Relaxed crystal structures

Sr2TmNbO6 (Imm2), relaxed in r2SCAN:
{"group": "Imm2", "cell": {"a": 5.846, "b": 8.265, "c": 5.882}, "sites": [["Sr", "4d", 0, 0.2506, 0], ["Tm", "2a", 0, 0, 0.4762], ["Nb", "2b", 0, 0.5, 0.4734], ["O", "4c", 0.2538, 0, 0.1979], ["O", "4c", 0.2682, 0, 0.7205], ["O", "4d", 0, 0.2611, 0.455]]}

NaSr2ReO6 (P21/c), relaxed in r2SCAN:
{"group": "P2_1/n", "cell": {"a": 5.687, "b": 5.868, "c": 8.072, "beta": 89.8}, "sites": [["Sr", "4e", 0.9893, 0.0515, 0.2478], ["Na", "2c", 0, 0.5, 0], ["Re", "2b", 0.5, 0, 0], ["O", "4e", 0.0822, 0.4723, 0.276], ["O", "4e", 0.6746, 0.2643, 0.0477], ["O", "4e", 0.2319, 0.1793, 0.9618]]}

NaSr2TcO6 (P21/c), relaxed in r2SCAN:
{"group": "P2_1/n", "cell": {"a": 5.666, "b": 5.861, "c": 8.045, "beta": 89.84}, "sites": [["Sr", "4e", 0.9888, 0.0536, 0.248], ["Na", "2c", 0, 0.5, 0], ["Tc", "2b", 0.5, 0, 0], ["O", "4e", 0.0814, 0.4737, 0.2755], ["O", "4e", 0.6747, 0.2651, 0.0468], ["O", "4e", 0.231, 0.179, 0.9616]]}

LiSr2ReO6 (P21/c), relaxed in r2SCAN:
{"group": "P2_1/n", "cell": {"a": 5.593, "b": 5.561, "c": 7.861, "beta": 90.06}, "sites": [["Sr", "4e", 0.9976, 0.0177, 0.2491], ["Li", "2c", 0, 0.5, 0], ["Re", "2b", 0.5, 0, 0], ["O", "4e", 0.0502, 0.4946, 0.2644], ["O", "4e", 0.7119, 0.2588, 0.0261], ["O", "4e", 0.2439, 0.2144, 0.9742]]}

NaSr2BrO6 (C2/m), relaxed in r2SCAN:
{"group": "C2/m", "cell": {"a": 9.699, "b": 5.581, "c": 5.655, "beta": 125.35}, "sites": [["Na", "2a", 0, 0, 0], ["Sr", "4i", 0.2494, 0, 0.7482], ["Br", "2d", 0, 0.5, 0.5], ["O", "4i", 0.2774, 0, 0.233], ["O", "8j", 0.0234, 0.2747, 0.3026]]}
